Relaxed structures: TiAl3

In TiAl3, one Al atom in 24 was replaced by Mg, Mo or Ir. All runs used one cell of 32 atoms, in which the atoms and the lattice relaxed.

Mg substituting for Al in TiAl3 (Pm-3m), 1 in 24, relaxed in r2SCAN:
{"group": "P4/mmm", "cell": {"a": 7.942, "c": 7.927}, "sites": [["Al", "1b", 0, 0, 0.5], ["Al", "1c", 0.5, 0.5, 0], ["Al", "1d", 0.5, 0.5, 0.5], ["Al", "2e", 0, 0.5, 0.5], ["Al", "2f", 0, 0.5, 0], ["Al", "8s", 0, 0.2519, 0.2502], ["Al", "8t", 0.2493, 0.5, 0.251], ["Mg", "1a", 0, 0, 0], ["Ti", "4j", 0.2552, 0.2552, 0], ["Ti", "4k", 0.2509, 0.2509, 0.5]]}

Mg substituting for Al in TiAl3 (Pm-3m), 1 in 24, relaxed in PBEsol:
{"group": "P4/mmm", "cell": {"a": 7.926, "c": 7.91}, "sites": [["Al", "1b", 0, 0, 0.5], ["Al", "1c", 0.5, 0.5, 0], ["Al", "1d", 0.5, 0.5, 0.5], ["Al", "2e", 0, 0.5, 0.5], ["Al", "2f", 0, 0.5, 0], ["Al", "8s", 0, 0.2516, 0.2501], ["Al", "8t", 0.2494, 0.5, 0.2511], ["Mg", "1a", 0, 0, 0], ["Ti", "4j", 0.2555, 0.2555, 0], ["Ti", "4k", 0.251, 0.251, 0.5]]}

Mg substituting for Al in TiAl3 (Pm-3m), 1 in 24, relaxed in r2SCAN+rVV10:
{"group": "P4/mmm", "cell": {"a": 7.931, "c": 7.915}, "sites": [["Al", "1b", 0, 0, 0.5], ["Al", "1c", 0.5, 0.5, 0], ["Al", "1d", 0.5, 0.5, 0.5], ["Al", "2e", 0, 0.5, 0.5], ["Al", "2f", 0, 0.5, 0], ["Al", "8s", 0, 0.2519, 0.2502], ["Al", "8t", 0.2493, 0.5, 0.251], ["Mg", "1a", 0, 0, 0], ["Ti", "4j", 0.2551, 0.2551, 0], ["Ti", "4k", 0.2509, 0.2509, 0.5]]}

Mg substituting for Al in TiAl3 (Pm-3m), 1 in 24, relaxed in HSE06:
{"group": "P4/mmm", "cell": {"a": 7.941, "c": 7.928}, "sites": [["Al", "1b", 0, 0, 0.5], ["Al", "1c", 0.5, 0.5, 0], ["Al", "1d", 0.5, 0.5, 0.5], ["Al", "2e", 0, 0.5, 0.5], ["Al", "2f", 0, 0.5, 0], ["Al", "8s", 0, 0.2516, 0.25], ["Al", "8t", 0.2491, 0.5, 0.251], ["Mg", "1a", 0, 0, 0], ["Ti", "4j", 0.255, 0.255, 0], ["Ti", "4k", 0.2509, 0.2509, 0.5]]}

Mo substituting for Al in TiAl3 (Pm-3m), 1 in 24, relaxed in r2SCAN:
{"group": "P4/mmm", "cell": {"a": 7.89, "c": 7.971}, "sites": [["Al", "1b", 0, 0, 0.5], ["Al", "1c", 0.5, 0.5, 0], ["Al", "1d", 0.5, 0.5, 0.5], ["Al", "2e", 0, 0.5, 0.5], ["Al", "2f", 0, 0.5, 0], ["Al", "8s", 0, 0.2435, 0.2454], ["Al", "8t", 0.2466, 0.5, 0.2501], ["Mo", "1a", 0, 0, 0], ["Ti", "4j", 0.2538, 0.2538, 0], ["Ti", "4k", 0.2513, 0.2513, 0.5]]}

Mo substituting for Al in TiAl3 (Pm-3m), 1 in 24, relaxed in PBEsol:
{"group": "P4/mmm", "cell": {"a": 7.877, "c": 7.942}, "sites": [["Al", "1b", 0, 0, 0.5], ["Al", "1c", 0.5, 0.5, 0], ["Al", "1d", 0.5, 0.5, 0.5], ["Al", "2e", 0, 0.5, 0.5], ["Al", "2f", 0, 0.5, 0], ["Al", "8s", 0, 0.2434, 0.2445], ["Al", "8t", 0.2466, 0.5, 0.2498], ["Mo", "1a", 0, 0, 0], ["Ti", "4j", 0.2541, 0.2541, 0], ["Ti", "4k", 0.2515, 0.2515, 0.5]]}

Mo substituting for Al in TiAl3 (Pm-3m), 1 in 24, relaxed in r2SCAN+rVV10:
{"group": "P4/mmm", "cell": {"a": 7.878, "c": 7.958}, "sites": [["Al", "1b", 0, 0, 0.5], ["Al", "1c", 0.5, 0.5, 0], ["Al", "1d", 0.5, 0.5, 0.5], ["Al", "2e", 0, 0.5, 0.5], ["Al", "2f", 0, 0.5, 0], ["Al", "8s", 0, 0.2436, 0.2454], ["Al", "8t", 0.2466, 0.5, 0.25], ["Mo", "1a", 0, 0, 0], ["Ti", "4j", 0.2537, 0.2537, 0], ["Ti", "4k", 0.2512, 0.2512, 0.5]]}

Mo substituting for Al in TiAl3 (Pm-3m), 1 in 24, relaxed in HSE06:
{"group": "P4/mmm", "cell": {"a": 7.882, "c": 7.981}, "sites": [["Al", "1b", 0, 0, 0.5], ["Al", "1c", 0.5, 0.5, 0], ["Al", "1d", 0.5, 0.5, 0.5], ["Al", "2e", 0, 0.5, 0.5], ["Al", "2f", 0, 0.5, 0], ["Al", "8s", 0, 0.2426, 0.245], ["Al", "8t", 0.2465, 0.5, 0.2501], ["Mo", "1a", 0, 0, 0], ["Ti", "4j", 0.2531, 0.2531, 0], ["Ti", "4k", 0.2511, 0.2511, 0.5]]}

Ir substituting for Al in TiAl3 (Pm-3m), 1 in 24, relaxed in r2SCAN:
{"group": "P4/mmm", "cell": {"a": 7.926, "c": 7.827}, "sites": [["Al", "1b", 0, 0, 0.5], ["Al", "1c", 0.5, 0.5, 0], ["Al", "1d", 0.5, 0.5, 0.5], ["Al", "2e", 0, 0.5, 0.5], ["Al", "2f", 0, 0.5, 0], ["Al", "8s", 0, 0.2413, 0.238], ["Al", "8t", 0.2478, 0.5, 0.2511], ["Ir", "1a", 0, 0, 0], ["Ti", "4j", 0.2592, 0.2592, 0], ["Ti", "4k", 0.2474, 0.2474, 0.5]]}

Ir substituting for Al in TiAl3 (Pm-3m), 1 in 24, relaxed in PBEsol:
{"group": "P4/mmm", "cell": {"a": 7.911, "c": 7.807}, "sites": [["Al", "1b", 0, 0, 0.5], ["Al", "1c", 0.5, 0.5, 0], ["Al", "1d", 0.5, 0.5, 0.5], ["Al", "2e", 0, 0.5, 0.5], ["Al", "2f", 0, 0.5, 0], ["Al", "8s", 0, 0.2413, 0.2375], ["Al", "8t", 0.2478, 0.5, 0.2513], ["Ir", "1a", 0, 0, 0], ["Ti", "4j", 0.2596, 0.2596, 0], ["Ti", "4k", 0.2473, 0.2473, 0.5]]}

Ir substituting for Al in TiAl3 (Pm-3m), 1 in 24, relaxed in r2SCAN+rVV10:
{"group": "P4/mmm", "cell": {"a": 7.914, "c": 7.815}, "sites": [["Al", "1b", 0, 0, 0.5], ["Al", "1c", 0.5, 0.5, 0], ["Al", "1d", 0.5, 0.5, 0.5], ["Al", "2e", 0, 0.5, 0.5], ["Al", "2f", 0, 0.5, 0], ["Al", "8s", 0, 0.2413, 0.2381], ["Al", "8t", 0.2478, 0.5, 0.2511], ["Ir", "1a", 0, 0, 0], ["Ti", "4j", 0.2591, 0.2591, 0], ["Ti", "4k", 0.2473, 0.2473, 0.5]]}

Ir substituting for Al in TiAl3 (Pm-3m), 1 in 24, relaxed in HSE06:
{"group": "P4/mmm", "cell": {"a": 7.926, "c": 7.822}, "sites": [["Al", "1b", 0, 0, 0.5], ["Al", "1c", 0.5, 0.5, 0], ["Al", "1d", 0.5, 0.5, 0.5], ["Al", "2e", 0, 0.5, 0.5], ["Al", "2f", 0, 0.5, 0], ["Al", "8s", 0, 0.2401, 0.2365], ["Al", "8t", 0.2482, 0.5, 0.2508], ["Ir", "1a", 0, 0, 0], ["Ti", "4j", 0.26, 0.26, 0], ["Ti", "4k", 0.2475, 0.2475, 0.5]]}
